Relaxed structures: In0.75Al0.1875Ga0.0625As/In0.75Al0.1875Ga0.0625As0.75Sb0.25 on InAs(001)

Each layer is strained to the substrate's lattice, and an alloy is one quasirandom cell.

Bulk In0.75Al0.1875Ga0.0625As, strained in its (001) plane (3 Al, 16 As, 1 Ga and 12 In atoms), relaxed in r2SCAN+rVV10:
32
Lattice="8.6069 0 0 0 8.6069 0 0 0 11.7126" pbc="T T T"
In 4.32 4.325 0.706
In 8.59 4.325 0.693
Al 4.322 8.589 0.714
In 8.591 8.586 0.697
As 6.347 0 2.134
As 2.262 8.595 2.104
As 2.159 4.311 2.191
As 6.449 4.303 2.221
In 2.213 2.131 3.687
In 6.401 2.131 3.694
In 2.212 6.473 3.68
In 6.397 6.475 3.688
As 8.602 2.144 5.126
As 0.002 6.464 5.096
As 4.318 2.15 5.325
As 4.302 6.457 5.298
Ga 4.317 4.321 6.633
In 8.584 4.321 6.617
Al 4.32 8.59 6.622
In 8.585 8.591 6.612
As 2.25 -0.001 7.96
As 2.255 4.304 7.999
As 6.352 8.506 8.05
As 6.343 4.401 8.084
In 2.211 2.132 9.491
In 6.4 2.134 9.488
In 2.205 6.474 9.493
Al 6.398 6.476 9.489
As 8.505 6.456 10.832
As 0.002 2.152 10.921
As 4.405 6.559 10.982
As 4.307 2.051 11.073

Bulk In0.75Al0.1875Ga0.0625As0.75Sb0.25, strained in its (001) plane (3 Al, 12 As, 1 Ga, 12 In and 4 Sb atoms), relaxed in r2SCAN+rVV10:
32
Lattice="8.6069 0 0 0 8.6069 0 0 0 12.1782" pbc="T T T"
In 0.022 4.32 0.6
Al 4.284 4.311 0.632
In 0.035 8.574 0.794
Al 4.277 8.584 0.811
Sb 6.38 4.322 2.207
As 6.369 8.587 2.165
Sb 2.232 4.415 2.293
As 2.246 8.501 2.252
In 2.117 2.037 3.752
In 6.499 2.046 3.776
Ga 2.195 6.592 3.829
In 6.414 6.569 3.858
As 0.115 6.517 5.216
As 0.018 2.103 5.311
As 4.19 6.618 5.347
Sb 4.294 2.034 5.443
In 0.109 4.332 6.735
In 4.197 4.434 6.824
In 0.019 8.582 6.876
Al 4.279 8.498 6.956
As 2.246 8.583 8.338
As 6.356 8.568 8.309
As 2.138 4.313 8.426
Sb 6.469 4.323 8.394
In 2.206 2.108 9.898
In 2.195 6.486 9.92
In 6.39 2.022 9.972
In 6.406 6.569 10
As 0.022 2.078 11.385
As 0.018 6.518 11.367
As 4.266 2.097 11.592
As 4.28 6.497 11.573

A superlattice of the two layers (9 Al, 41 As, 3 Ga, 36 In and 7 Sb atoms), relaxed in r2SCAN:
96
Lattice="8.6069 0 0 0 8.6069 0 0 0 35.8362" pbc="T T T"
In 0.03 4.336 0.637
In 4.283 4.43 0.716
In 0.027 8.584 0.722
Al 4.276 8.493 0.816
As 6.365 8.559 2.136
As 2.145 4.312 2.226
As 6.47 4.343 2.162
As 2.244 8.591 2.204
In 6.397 2.146 3.634
In 2.216 2.146 3.734
In 2.189 6.454 3.737
In 6.424 6.455 3.717
As 8.576 2.148 5.12
As 8.603 6.455 5.154
As 4.346 2.154 5.322
As 4.313 6.447 5.307
Ga 4.327 4.316 6.642
In 8.575 4.302 6.64
Al 4.328 8.589 6.621
In 8.575 8.606 6.624
As 2.253 0.004 7.957
As 2.258 4.296 7.997
As 6.34 4.396 8.098
As 6.348 8.507 8.06
In 2.215 2.133 9.493
In 6.4 2.134 9.492
In 2.206 6.471 9.487
Al 6.399 6.47 9.488
As 8.503 6.445 10.827
As 0.002 2.16 10.918
As 4.41 6.548 10.975
As 4.309 2.058 11.069
In 4.327 4.322 12.427
In 8.58 4.324 12.42
Al 4.328 8.59 12.394
In 8.58 8.584 12.385
As 6.339 0.012 13.823
As 2.264 8.588 13.753
As 2.161 4.314 13.903
As 6.443 4.288 13.967
In 2.206 2.097 15.342
In 6.396 2.102 15.441
In 2.224 6.503 15.358
In 6.384 6.5 15.38
As 0.007 6.51 16.746
As 0.032 2.096 16.827
As 4.26 2.106 17.034
As 4.297 6.492 17.004
In 0.043 4.342 18.203
Al 4.276 4.315 18.244
In 0.016 8.56 18.365
Al 4.29 8.583 18.409
Sb 6.387 4.324 19.791
As 2.235 8.491 19.823
As 6.372 8.587 19.763
Sb 2.237 4.423 19.903
In 2.117 2.026 21.327
In 6.502 2.05 21.362
Ga 2.192 6.603 21.423
In 6.417 6.563 21.443
As 0.114 6.518 22.804
As 0.023 2.102 22.889
As 4.193 6.626 22.928
Sb 4.292 2.035 23.019
In 0.11 4.33 24.312
In 4.196 4.438 24.393
Al 4.282 8.503 24.531
In 0.018 8.586 24.454
As 2.248 8.588 25.906
As 6.355 8.571 25.882
As 2.142 4.316 25.994
Sb 6.467 4.323 25.963
In 6.386 2.024 27.54
In 2.205 2.111 27.462
In 2.196 6.49 27.481
In 6.403 6.57 27.567
As 0.023 2.081 28.944
As 0.02 6.522 28.924
As 4.276 6.501 29.134
As 4.261 2.097 29.153
In 0.025 4.324 30.33
Al 4.283 4.313 30.359
In 0.046 8.577 30.528
Al 4.27 8.585 30.549
Sb 6.378 4.321 31.926
As 6.371 8.587 31.878
Sb 2.235 4.418 32.013
As 2.245 8.507 32.008
In 6.494 2.039 33.484
In 2.117 2.06 33.494
Ga 2.196 6.578 33.565
In 6.415 6.572 33.564
As 0.104 6.504 34.931
As 0 2.119 35.027
As 4.204 6.606 35.064
Sb 4.307 2.037 35.165
